Relaxed structures: P42/nmc Nb4O5(100) on Fm-3m Au(110)

3 cells of Nb4O5(100) on 8 of Au(110), with [01-1] along [001]; the film is strained by +1.1% and −1.1% in the plane and +0.2% along its normal. The learned potential PET-MAD placed the film on the substrate, for up to three pairs of terminations. DFT then relaxed up to 6 Å on each side of the interface, with the rest of the substrate held and the rest of the film rigid, and the same atoms of each slab alone.

The interface (64 Au, 48 Nb and 60 O atoms), relaxed in r2SCAN+rVV10:
172
Lattice="0 8.2232 0 -11.6294 0 0 0 0 38.4" pbc="T T F"
Au -10.17 2.052 7.261
Au -7.262 2.052 7.261
Au -4.355 2.052 7.261
Au -1.448 2.052 7.261
Au -10.17 6.164 7.261
Au -7.262 6.164 7.261
Au -4.355 6.164 7.261
Au -1.448 6.164 7.261
Au -11.625 4.108 8.519
Au -8.717 4.108 8.519
Au -5.81 4.108 8.519
Au -2.903 4.108 8.519
Au -11.625 8.22 8.519
Au -8.717 8.22 8.519
Au -5.81 8.22 8.519
Au -2.903 8.22 8.519
Au -10.172 2.054 10.103
Au -7.264 2.054 10.103
Au -4.357 2.054 10.103
Au -1.45 2.054 10.103
Au -10.172 6.166 10.103
Au -7.264 6.166 10.103
Au -4.357 6.166 10.103
Au -1.45 6.166 10.103
Au -11.628 0.001 11.518
Au -8.72 0.001 11.518
Au -5.813 0.001 11.518
Au -2.906 0.001 11.518
Au -11.628 4.112 11.518
Au -8.72 4.112 11.518
Au -5.813 4.112 11.518
Au -2.906 4.112 11.518
Au -10.153 2.029 12.847
Au -1.43 6.232 12.941
Au -10.176 6.181 12.999
Au -7.224 6.182 12.964
Au -4.327 6.173 13.008
Au -1.491 1.949 13.09
Au -4.41 2.004 13.109
Au -7.222 2.008 13.15
Au -11.565 4.113 14.226
Au -2.879 4.086 14.41
Au -5.686 4.196 14.42
Au -8.542 4.276 14.441
Au -8.751 8.075 14.395
Au -3.038 8.153 14.487
Au -5.93 8.027 14.622
Au -11.579 0.079 14.663
Au -9.941 2.216 15.498
Au -1.362 6.133 15.681
Au -2.05 1.976 16.073
Au -7.213 5.95 16.289
Au -4.204 6.534 16.576
Au -4.641 1.117 16.706
Au -6.723 3.095 16.699
Au -10.081 6.725 16.793
Au -8.096 0.718 16.863
Au -0.246 3.836 16.874
Au -4.09 3.759 17.032
Au -9.097 4.197 17.623
Au -1.138 8.1 17.622
Au -10.583 1.636 18.025
Au -2.145 5.306 18.227
Au -6.177 7.645 18.257
Nb -1.356 2.441 19.08
Nb -11.143 5.109 19.139
Nb -5.174 5.222 19.063
Nb -3.413 7.767 19.101
Nb -7.485 2.252 19.222
Nb -9.026 8.003 19.225
O -3.082 1.494 19.488
O -6.783 4.252 19.531
O -10.71 6.927 19.665
Nb -10.231 2.487 20.581
O -0.52 1.486 20.696
O -6.035 1.872 20.659
O -4.362 4.229 20.658
O -9.928 4.588 20.708
O -2.19 7.368 20.72
Nb -2.534 5.254 20.814
O -8.249 6.935 20.756
Nb -6.396 8 20.844
O -4.406 0.081 21.115
O -9.905 0.518 21.131
O -8.258 2.831 21.122
O -2.144 3.269 21.077
Nb -4.068 2.234 21.197
Nb -7.915 4.956 21.202
O -0.558 5.535 21.16
O -6.008 6.032 21.164
Nb -0.205 7.724 21.201
O -7.21 0.345 22.539
O -10.957 2.982 22.483
O -3.315 5.824 22.533
Nb -1.35 2.004 22.579
Nb -6.797 2.534 22.587
Nb -5.247 4.73 22.587
Nb -10.688 5.214 22.595
Nb -9.16 7.443 22.609
Nb -2.931 8.033 22.595
Nb -4.074 2.247 23.934
Nb -7.949 4.978 23.934
Nb -0.202 7.725 23.933
O -4.398 0.124 23.999
O -9.941 0.508 24.005
O -8.265 2.859 24
O -2.177 3.261 23.989
O -0.523 5.597 23.993
O -6.059 5.989 23.999
O -0.516 1.479 24.496
O -6.046 1.88 24.494
Nb -10.243 2.493 24.548
O -4.393 4.22 24.496
O -9.922 4.621 24.494
Nb -2.49 5.234 24.548
O -8.269 6.961 24.496
O -2.169 7.362 24.494
Nb -6.367 7.976 24.548
Nb -9.109 0.009 25.912
O -3.276 1.677 25.911
Nb -7.521 2.243 25.911
Nb -1.356 2.75 25.912
O -7.152 4.418 25.911
Nb -11.398 4.984 25.911
Nb -5.233 5.491 25.912
O -11.029 7.159 25.911
Nb -3.645 7.725 25.911
Nb -10.23 2.482 27.215
Nb -2.477 5.223 27.215
Nb -6.354 7.964 27.215
O -0.521 1.504 27.344
O -6.071 1.874 27.346
O -4.397 4.245 27.344
O -9.948 4.615 27.346
O -8.274 6.986 27.344
O -2.195 7.356 27.346
O -4.395 0.137 27.805
O -9.952 0.503 27.806
O -8.271 2.878 27.805
O -2.2 3.244 27.806
O -0.519 5.619 27.805
O -6.076 5.985 27.806
Nb -4.105 2.263 27.887
Nb -7.982 5.004 27.887
Nb -0.229 7.745 27.887
O -7.214 0.347 29.163
O -11.09 3.088 29.163
O -3.337 5.829 29.163
Nb -1.393 2.003 29.28
Nb -6.832 2.532 29.28
Nb -5.27 4.744 29.28
Nb -10.708 5.273 29.28
Nb -9.146 7.485 29.28
Nb -2.955 8.014 29.28
Nb -4.12 2.271 30.508
Nb -7.997 5.012 30.508
Nb -0.244 7.753 30.508
O -4.429 0.078 30.61
O -9.906 0.552 30.612
O -8.306 2.819 30.61
O -2.154 3.293 30.612
O -0.553 5.56 30.61
O -6.03 6.035 30.612
Nb -10.267 2.505 30.781
Nb -2.514 5.246 30.781
Nb -6.391 7.987 30.781
O -0.386 1.55 31.106
O -6.073 1.733 31.105
O -4.263 4.291 31.106
O -9.95 4.474 31.105
O -8.139 7.032 31.106
O -2.197 7.215 31.105

The strained slab of P42/nmc Nb4O5(100) alone (48 Nb and 60 O atoms), relaxed in r2SCAN+rVV10:
108
Lattice="0 8.2232 0 -11.6294 0 0 0 0 25.92" pbc="T T F"
O -2.653 1.119 6.56
O -6.541 3.869 6.564
O -10.404 6.606 6.56
Nb -1.82 2.413 7.728
Nb -7.543 2.589 7.66
Nb -5.699 5.155 7.729
Nb -11.409 5.339 7.661
Nb -9.569 7.896 7.73
Nb -3.659 8.076 7.66
O -0.491 1.495 8.818
Nb -10.249 2.546 8.785
O -4.369 4.236 8.821
Nb -2.498 5.285 8.784
O -8.244 6.977 8.822
Nb -6.375 8.03 8.786
O -6.141 1.91 8.968
O -10.014 4.651 8.967
O -2.263 7.391 8.968
O -4.479 0.115 9.543
O -10.009 0.559 9.499
Nb -4.114 2.221 9.517
O -8.356 2.855 9.545
O -2.256 3.3 9.498
Nb -7.989 4.961 9.52
O -0.603 5.595 9.543
O -6.13 6.043 9.501
Nb -0.239 7.703 9.516
O -7.15 0.285 10.756
Nb -1.361 2.001 10.846
O -11.024 3.026 10.755
Nb -5.237 4.744 10.846
O -3.274 5.766 10.755
Nb -9.114 7.484 10.846
Nb -6.807 2.492 10.887
Nb -10.685 5.234 10.886
Nb -2.932 7.976 10.886
Nb -4.064 2.238 12.224
Nb -7.939 4.978 12.226
Nb -0.187 7.719 12.226
O -4.395 0.129 12.268
O -9.938 0.499 12.258
O -8.271 2.87 12.268
O -2.185 3.24 12.258
O -0.518 5.611 12.268
O -6.061 5.982 12.259
O -0.514 1.475 12.754
O -6.043 1.876 12.752
Nb -10.241 2.489 12.806
O -4.391 4.216 12.754
O -9.92 4.617 12.752
Nb -2.488 5.23 12.806
O -8.267 6.957 12.754
O -2.167 7.358 12.752
Nb -6.364 7.971 12.806
Nb -9.107 0.005 14.169
O -3.273 1.673 14.169
Nb -7.519 2.239 14.169
Nb -1.354 2.746 14.169
O -7.15 4.414 14.169
Nb -11.396 4.98 14.169
Nb -5.23 5.487 14.169
O -11.026 7.155 14.169
Nb -3.643 7.721 14.169
Nb -10.228 2.478 15.473
Nb -2.475 5.219 15.473
Nb -6.351 7.96 15.473
O -0.518 1.5 15.602
O -6.069 1.869 15.604
O -4.395 4.241 15.602
O -9.945 4.611 15.604
O -8.271 6.982 15.602
O -2.193 7.352 15.604
O -4.393 0.132 16.062
O -9.95 0.498 16.064
Nb -4.103 2.259 16.145
O -8.269 2.873 16.062
O -2.197 3.24 16.064
Nb -7.979 5 16.145
O -0.516 5.614 16.062
O -6.074 5.981 16.064
Nb -0.226 7.741 16.145
O -7.211 0.342 17.421
O -11.088 3.083 17.421
O -3.335 5.825 17.421
Nb -1.391 1.998 17.538
Nb -6.83 2.528 17.538
Nb -5.268 4.739 17.538
Nb -10.706 5.269 17.538
Nb -9.144 7.48 17.538
Nb -2.953 8.01 17.538
Nb -4.118 2.267 18.766
Nb -7.995 5.008 18.766
Nb -0.242 7.749 18.766
O -4.427 0.073 18.868
O -9.904 0.548 18.869
O -8.303 2.815 18.868
O -2.151 3.289 18.869
O -0.551 5.556 18.868
O -6.028 6.03 18.869
Nb -10.265 2.5 19.038
Nb -2.512 5.241 19.038
Nb -6.388 7.982 19.038
O -0.384 1.545 19.364
O -6.071 1.729 19.362
O -4.26 4.286 19.364
O -9.947 4.47 19.362
O -8.137 7.027 19.364
O -2.194 7.211 19.362

The interface (64 Au, 48 Nb and 60 O atoms), relaxed in r2SCAN+rVV10:
172
Lattice="0 8.2232 0 -11.6294 0 0 0 0 38.4" pbc="T T F"
Au -10.17 2.052 6.835
Au -7.262 2.052 6.835
Au -4.355 2.052 6.835
Au -1.448 2.052 6.835
Au -10.17 6.164 6.835
Au -7.262 6.164 6.835
Au -4.355 6.164 6.835
Au -1.448 6.164 6.835
Au -11.625 4.108 8.093
Au -8.717 4.108 8.093
Au -5.81 4.108 8.093
Au -2.903 4.108 8.093
Au -11.625 8.22 8.093
Au -8.717 8.22 8.093
Au -5.81 8.22 8.093
Au -2.903 8.22 8.093
Au -10.172 2.054 9.677
Au -7.264 2.054 9.677
Au -4.357 2.054 9.677
Au -1.45 2.054 9.677
Au -10.172 6.166 9.677
Au -7.264 6.166 9.677
Au -4.357 6.166 9.677
Au -1.45 6.166 9.677
Au -11.628 0.001 11.092
Au -8.72 0.001 11.092
Au -5.813 0.001 11.092
Au -2.906 0.001 11.092
Au -11.628 4.112 11.092
Au -8.72 4.112 11.092
Au -5.813 4.112 11.092
Au -2.906 4.112 11.092
Au -4.378 2.046 12.575
Au -1.449 2.046 12.574
Au -10.175 2.072 12.578
Au -7.268 2.053 12.573
Au -10.165 6.152 12.574
Au -7.277 6.179 12.6
Au -4.366 6.176 12.57
Au -1.459 6.172 12.569
Au -2.913 4.104 13.939
Au -11.616 8.212 13.949
Au -8.73 0.001 14
Au -8.701 4.112 14.005
Au -5.834 4.131 13.989
Au -0.009 4.122 14.008
Au -5.849 8.216 14.006
Au -2.906 8.217 14.013
Au -4.398 2.039 15.507
Au -10.127 2.052 15.529
Au -1.482 2.066 15.509
Au -10.221 6.138 15.531
Au -4.372 6.217 15.506
Au -7.278 2.045 15.566
Au -7.282 6.148 15.64
Au -1.458 6.184 15.578
Au -0.003 0.082 16.788
Au -2.933 4.1 16.774
Au -0.033 4.101 16.82
Au -5.763 4.17 16.845
Au -5.795 0.036 16.901
Au -2.953 0.008 16.852
Au -8.743 4.063 16.881
Au -8.787 8.113 16.873
O -0.137 3.323 19.12
O -2.268 0.334 19.155
O -7.875 0.641 19.231
Nb -0.355 1.268 19.166
O -6.139 3.057 19.202
Nb -4.314 4.031 19.192
O -10.016 5.837 19.191
O -4.009 6.083 19.186
Nb -8.201 6.798 19.188
Nb -5.896 1.049 19.622
O -3.968 2.156 19.647
Nb -9.767 3.812 19.617
O -10.15 1.627 19.656
O -2.407 4.388 19.693
O -7.871 4.888 19.665
Nb -2.043 6.543 19.651
O -6.318 7.087 19.678
O -0.112 7.644 19.742
Nb -3.185 0.829 20.93
O -1.201 1.833 20.937
Nb -0.907 4.041 20.935
Nb -4.782 6.796 20.936
O -8.946 7.334 20.948
Nb -8.639 1.34 20.967
Nb -7.076 3.58 20.951
O -5.088 4.596 20.967
Nb -10.936 6.288 20.958
Nb -5.898 1.063 22.334
Nb -9.792 3.8 22.337
Nb -2.041 6.548 22.333
O -10.108 1.671 22.411
O -4.005 2.073 22.405
O -2.345 4.417 22.412
O -7.893 4.816 22.418
O -6.225 7.161 22.415
O -0.134 7.544 22.418
O -2.347 0.31 22.86
O -7.878 0.698 22.871
O -6.215 3.052 22.865
O -0.138 3.42 22.858
O -10.093 5.789 22.867
O -4.012 6.174 22.859
Nb -0.437 1.295 22.964
Nb -4.305 4.042 22.967
Nb -8.18 6.786 22.972
O -5.095 0.488 24.298
Nb -9.34 1.054 24.298
Nb -3.175 1.561 24.299
O -8.971 3.229 24.298
Nb -1.587 3.795 24.298
Nb -7.052 4.302 24.299
O -1.218 5.97 24.298
Nb -5.464 6.536 24.298
Nb -10.928 7.043 24.299
O -2.332 0.29 25.715
O -7.863 0.69 25.714
Nb -0.437 1.306 25.661
O -6.209 3.031 25.715
O -0.111 3.431 25.714
Nb -4.313 4.047 25.661
O -10.085 5.772 25.715
O -3.987 6.172 25.714
Nb -8.19 6.788 25.661
O -10.089 1.666 26.195
O -3.995 2.062 26.197
O -2.337 4.407 26.195
O -7.871 4.803 26.197
O -6.213 7.148 26.195
O -0.118 7.544 26.197
Nb -5.896 1.055 26.262
Nb -9.772 3.796 26.262
Nb -2.019 6.537 26.262
Nb -3.16 0.798 27.593
Nb -8.621 1.3 27.591
Nb -7.037 3.539 27.593
Nb -0.868 4.041 27.591
Nb -10.913 6.28 27.593
Nb -4.745 6.782 27.591
O -1.138 1.799 27.708
O -5.014 4.54 27.708
O -8.891 7.281 27.708
Nb -5.902 1.057 28.88
Nb -9.778 3.798 28.88
Nb -2.026 6.539 28.88
O -10.149 1.694 28.978
O -4.041 2.107 28.985
O -2.396 4.435 28.978
O -7.918 4.848 28.985
O -6.273 7.176 28.978
O -0.165 7.589 28.985
O -2.351 0.307 29.538
O -7.889 0.698 29.536
O -6.227 3.049 29.538
O -0.136 3.439 29.536
O -10.104 5.79 29.538
O -4.013 6.18 29.536
Nb -0.505 1.351 29.692
Nb -4.382 4.092 29.692
Nb -8.258 6.833 29.692
Nb -9.344 1.235 30.795
Nb -3.33 1.517 30.799
Nb -1.591 3.976 30.795
Nb -7.207 4.258 30.799
Nb -5.468 6.717 30.795
Nb -11.083 6.999 30.799
O -4.501 0.074 31.543
O -8.377 2.815 31.543
O -0.624 5.556 31.543

The strained slab of P42/nmc Nb4O5(100) alone (48 Nb and 60 O atoms), relaxed in r2SCAN+rVV10:
108
Lattice="0 8.2232 0 -11.6294 0 0 0 0 25.6" pbc="T T F"
O -2.242 0.418 6.503
O -7.963 0.551 6.501
O -6.118 3.159 6.503
O -0.211 3.292 6.501
O -9.995 5.9 6.503
O -4.087 6.033 6.501
Nb -0.521 1.356 6.857
Nb -4.398 4.097 6.857
Nb -8.274 6.838 6.857
Nb -5.968 1.095 7.141
O -10.199 1.658 7.134
O -4.034 2.154 7.131
Nb -9.845 3.836 7.141
O -2.446 4.399 7.134
O -7.91 4.896 7.131
Nb -2.092 6.577 7.141
O -6.322 7.141 7.134
O -0.157 7.636 7.131
Nb -3.244 0.81 8.398
Nb -8.667 1.364 8.4
Nb -7.121 3.551 8.398
Nb -0.914 4.105 8.4
Nb -10.997 6.293 8.398
Nb -4.79 6.846 8.4
O -1.23 1.857 8.504
O -5.106 4.598 8.504
O -8.983 7.339 8.504
Nb -5.939 1.076 9.789
Nb -9.815 3.817 9.789
Nb -2.062 6.558 9.789
O -10.106 1.694 9.878
O -4.034 2.058 9.879
O -2.353 4.435 9.878
O -7.91 4.799 9.879
O -6.229 7.176 9.878
O -0.157 7.54 9.879
O -2.362 0.315 10.337
O -7.902 0.699 10.339
O -6.238 3.056 10.337
O -0.149 3.44 10.339
O -10.115 5.797 10.337
O -4.026 6.181 10.339
Nb -0.432 1.295 10.48
Nb -4.309 4.036 10.48
Nb -8.185 6.777 10.48
O -5.108 0.491 11.775
Nb -9.354 1.057 11.775
Nb -3.189 1.564 11.775
O -8.984 3.232 11.775
Nb -1.601 3.798 11.775
Nb -7.065 4.305 11.775
O -1.231 5.973 11.775
Nb -5.477 6.539 11.775
Nb -10.942 7.046 11.775
Nb -0.45 1.309 13.138
Nb -4.327 4.05 13.138
Nb -8.203 6.791 13.138
O -2.346 0.293 13.192
O -7.877 0.693 13.191
O -6.222 3.034 13.192
O -0.124 3.434 13.191
O -10.098 5.775 13.192
O -4 6.175 13.191
Nb -5.909 1.058 13.739
O -10.103 1.669 13.672
O -4.008 2.065 13.674
Nb -9.786 3.799 13.739
O -2.35 4.41 13.672
O -7.884 4.806 13.674
Nb -2.033 6.54 13.739
O -6.226 7.151 13.672
O -0.131 7.547 13.674
Nb -3.174 0.801 15.07
Nb -8.635 1.303 15.068
Nb -7.05 3.542 15.07
Nb -0.882 4.044 15.068
Nb -10.927 6.283 15.07
Nb -4.758 6.785 15.068
O -1.151 1.803 15.184
O -5.028 4.544 15.184
O -8.904 7.285 15.184
Nb -5.915 1.06 16.357
Nb -9.792 3.801 16.357
Nb -2.039 6.543 16.357
O -10.163 1.697 16.455
O -4.054 2.111 16.462
O -2.41 4.438 16.455
O -7.931 4.851 16.462
O -6.286 7.18 16.455
O -0.178 7.593 16.462
O -2.364 0.311 17.015
O -7.903 0.702 17.013
O -6.241 3.052 17.015
O -0.15 3.443 17.013
O -10.117 5.793 17.015
O -4.026 6.184 17.013
Nb -0.518 1.354 17.169
Nb -4.395 4.095 17.169
Nb -8.271 6.836 17.169
Nb -9.358 1.238 18.271
Nb -3.343 1.52 18.276
Nb -1.605 3.979 18.271
Nb -7.22 4.262 18.276
Nb -5.481 6.721 18.271
Nb -11.096 7.003 18.276
O -4.514 0.077 19.02
O -8.39 2.818 19.02
O -0.637 5.559 19.02

The interface (64 Au, 48 Nb and 60 O atoms), relaxed in r2SCAN+rVV10:
172
Lattice="0 8.2232 0 -11.6294 0 0 0 0 38.4" pbc="T T F"
Au -10.17 2.052 6.74
Au -7.262 2.052 6.74
Au -4.355 2.052 6.74
Au -1.448 2.052 6.74
Au -10.17 6.164 6.74
Au -7.262 6.164 6.74
Au -4.355 6.164 6.74
Au -1.448 6.164 6.74
Au -11.625 4.108 7.999
Au -8.717 4.108 7.999
Au -5.81 4.108 7.999
Au -2.903 4.108 7.999
Au -11.625 8.22 7.999
Au -8.717 8.22 7.999
Au -5.81 8.22 7.999
Au -2.903 8.22 7.999
Au -10.172 2.054 9.582
Au -7.264 2.054 9.582
Au -4.357 2.054 9.582
Au -1.45 2.054 9.582
Au -10.172 6.166 9.582
Au -7.264 6.166 9.582
Au -4.357 6.166 9.582
Au -1.45 6.166 9.582
Au -11.628 0.001 10.997
Au -8.72 0.001 10.997
Au -5.813 0.001 10.997
Au -2.906 0.001 10.997
Au -11.628 4.112 10.997
Au -8.72 4.112 10.997
Au -5.813 4.112 10.997
Au -2.906 4.112 10.997
Au -4.386 2.033 12.411
Au -1.403 2.027 12.469
Au -10.161 2.054 12.532
Au -7.304 2.101 12.494
Au -10.172 6.154 12.489
Au -7.309 6.155 12.516
Au -4.404 6.179 12.459
Au -1.388 6.154 12.473
Au -2.896 4.103 13.699
Au -5.923 0.013 13.838
Au -2.871 8.168 13.831
Au -11.59 8.209 13.927
Au -8.772 0.035 14.025
Au -11.619 4.025 14.037
Au -8.761 4.142 13.951
Au -5.823 4.154 13.963
Au -4.398 2.008 15.223
Au -1.449 2.01 15.441
Au -7.239 2.193 15.433
Au -1.456 6.085 15.422
Au -4.498 6.246 15.363
Au -10.238 6.083 15.512
Au -7.45 6.359 15.574
Au -10.205 2.033 15.711
Au -3.142 4.067 16.356
Au -5.751 0.17 16.705
Au -0.023 8.068 16.703
Au -2.961 8.204 16.651
Au -8.735 4.102 16.785
Au -5.949 4.433 17.045
Au -0.347 4.079 17.206
Au -8.374 0.687 17.501
Nb -6.783 6.632 18.508
O -0.623 0.965 18.734
Nb -10.509 1.872 18.683
O -8.584 6.104 18.719
Nb -2.569 4.605 18.848
O -2.438 6.535 18.839
O -4.104 3.376 18.984
O -9.841 3.641 19.039
O -5.703 7.995 19.617
Nb -7.262 1.29 20.003
Nb -11.303 4.468 20.016
Nb -5.337 4.453 19.99
Nb -3.85 6.978 20.047
Nb -1.604 1.793 20.106
O -7 3.262 20.096
O -11.047 6.346 20.058
Nb -9.146 7.408 20.052
O -3.223 0.81 20.156
Nb -10.242 1.644 21.409
Nb -6.452 7.078 21.41
O -0.574 0.704 21.465
O -10.012 3.765 21.524
Nb -2.522 4.464 21.5
O -8.389 6.105 21.498
O -2.286 6.563 21.48
O -6.069 1.02 21.615
O -4.399 3.418 21.562
O -8.28 1.976 21.88
O -6.172 5.086 21.94
O -2.171 2.497 22.048
Nb -8.015 4.099 22.007
O -0.557 4.774 21.96
Nb -0.29 6.921 22.029
O -4.467 7.505 22.014
O -9.999 7.909 21.976
Nb -4.11 1.422 22.081
O -7.196 7.611 23.344
Nb -1.386 1.166 23.415
Nb -6.865 1.657 23.413
O -11.085 2.187 23.356
Nb -5.302 3.888 23.407
Nb -10.737 4.398 23.41
O -3.374 4.995 23.399
Nb -9.171 6.62 23.396
Nb -2.994 7.156 23.401
Nb -4.14 1.399 24.762
O -8.342 2.012 24.814
O -2.243 2.415 24.814
Nb -8.016 4.14 24.762
O -0.589 4.753 24.814
O -6.12 5.156 24.814
Nb -0.263 6.881 24.762
O -4.465 7.494 24.814
O -9.996 7.897 24.814
O -0.588 0.639 25.31
O -6.117 1.039 25.308
O -4.464 3.38 25.31
O -9.994 3.78 25.308
O -8.341 6.121 25.31
O -2.241 6.521 25.308
Nb -10.315 1.653 25.362
Nb -2.562 4.394 25.362
Nb -6.438 7.135 25.362
O -3.33 0.828 26.718
Nb -7.585 1.409 26.715
Nb -1.421 1.904 26.716
O -7.207 3.569 26.718
Nb -11.461 4.15 26.715
Nb -5.298 4.645 26.716
O -11.083 6.31 26.718
Nb -3.708 6.891 26.715
Nb -9.174 7.386 26.716
O -0.572 0.636 28.104
O -6.107 1.03 28.104
Nb -10.35 1.678 28.095
O -4.449 3.377 28.104
O -9.984 3.771 28.104
Nb -2.597 4.419 28.095
O -8.325 6.118 28.104
O -2.231 6.512 28.104
Nb -6.473 7.16 28.095
O -8.334 2.018 28.631
O -2.238 2.405 28.633
O -0.581 4.759 28.631
O -6.114 5.147 28.633
O -4.457 7.5 28.631
O -9.991 7.888 28.633
Nb -4.154 1.414 28.677
Nb -8.03 4.155 28.677
Nb -0.277 6.896 28.677
O -11.293 2.342 30.038
O -3.541 5.084 30.038
O -7.417 7.825 30.038
Nb -1.405 1.246 30.057
Nb -6.973 1.599 30.052
Nb -5.281 3.987 30.057
Nb -10.849 4.34 30.052
Nb -9.158 6.728 30.057
Nb -3.096 7.081 30.052
Nb -3.956 1.273 31.336
Nb -7.833 4.014 31.336
Nb -0.08 6.755 31.336
O -2.252 2.038 31.648
O -8.015 2.146 31.625
O -6.128 4.779 31.648
O -0.262 4.887 31.625
O -10.005 7.521 31.648
O -4.138 7.628 31.625

The strained slab of P42/nmc Nb4O5(100) alone (48 Nb and 60 O atoms), relaxed in r2SCAN+rVV10:
108
Lattice="0 8.2232 0 -11.6294 0 0 0 0 26.88" pbc="T T F"
O -0.597 0.918 6.921
O -6.385 0.955 6.92
O -10.261 3.696 6.919
O -4.473 3.659 6.921
O -8.349 6.4 6.922
O -2.508 6.437 6.92
Nb -10.539 1.808 7.124
Nb -2.785 4.549 7.125
Nb -6.662 7.29 7.125
Nb -11.341 4.185 8.45
O -3.171 0.712 8.498
Nb -7.465 1.444 8.45
Nb -1.415 1.78 8.451
O -7.047 3.453 8.498
Nb -5.292 4.521 8.451
O -10.924 6.194 8.498
Nb -3.588 6.926 8.45
Nb -9.168 7.262 8.451
Nb -10.29 1.635 9.769
Nb -2.537 4.376 9.769
Nb -6.413 7.117 9.769
O -0.577 0.642 9.886
O -6.116 1.033 9.885
O -4.453 3.383 9.886
O -9.992 3.774 9.885
O -8.33 6.124 9.886
O -2.239 6.515 9.885
Nb -4.116 1.382 10.413
O -8.338 2.03 10.393
O -2.259 2.404 10.392
Nb -7.993 4.123 10.413
O -0.585 4.771 10.393
O -6.135 5.145 10.392
Nb -0.24 6.864 10.413
O -4.462 7.512 10.393
O -10.012 7.886 10.392
Nb -1.408 1.156 11.787
Nb -6.877 1.644 11.786
O -11.125 2.224 11.767
Nb -5.285 3.897 11.787
Nb -10.754 4.385 11.786
O -3.372 4.965 11.767
Nb -9.161 6.638 11.787
Nb -3.001 7.126 11.786
O -7.249 7.706 11.767
Nb -4.145 1.403 13.145
Nb -8.021 4.144 13.145
Nb -0.268 6.885 13.145
O -8.347 2.016 13.197
O -2.248 2.419 13.197
O -0.594 4.757 13.197
O -6.125 5.16 13.197
O -4.47 7.498 13.197
O -10.001 7.901 13.197
O -0.593 0.642 13.693
O -6.122 1.043 13.691
Nb -10.319 1.657 13.745
O -4.469 3.384 13.693
O -9.999 3.784 13.691
Nb -2.566 4.398 13.745
O -8.346 6.125 13.693
O -2.246 6.525 13.691
Nb -6.443 7.139 13.745
O -3.335 0.832 15.101
Nb -7.59 1.412 15.098
Nb -1.426 1.908 15.099
O -7.212 3.573 15.101
Nb -11.466 4.154 15.098
Nb -5.303 4.649 15.099
O -11.088 6.314 15.101
Nb -3.713 6.894 15.098
Nb -9.179 7.39 15.099
O -0.577 0.64 16.487
O -6.112 1.034 16.487
Nb -10.355 1.682 16.478
O -4.454 3.381 16.487
O -9.989 3.775 16.487
Nb -2.602 4.423 16.478
O -8.33 6.122 16.487
O -2.236 6.516 16.487
Nb -6.478 7.164 16.478
O -8.338 2.022 17.014
O -2.243 2.409 17.016
O -0.586 4.763 17.014
O -6.119 5.15 17.016
O -4.462 7.504 17.014
O -9.996 7.891 17.016
Nb -4.159 1.417 17.06
Nb -8.035 4.159 17.06
Nb -0.282 6.9 17.06
Nb -1.41 1.25 18.44
Nb -6.977 1.603 18.435
O -11.298 2.346 18.421
Nb -5.286 3.991 18.44
Nb -10.854 4.344 18.435
O -3.546 5.087 18.421
Nb -9.163 6.732 18.44
Nb -3.101 7.085 18.435
O -7.422 7.828 18.421
Nb -3.961 1.277 19.719
Nb -7.838 4.018 19.719
Nb -0.085 6.759 19.719
O -2.256 2.042 20.032
O -8.02 2.149 20.008
O -6.133 4.783 20.032
O -0.267 4.89 20.008
O -10.009 7.524 20.032
O -4.143 7.631 20.008
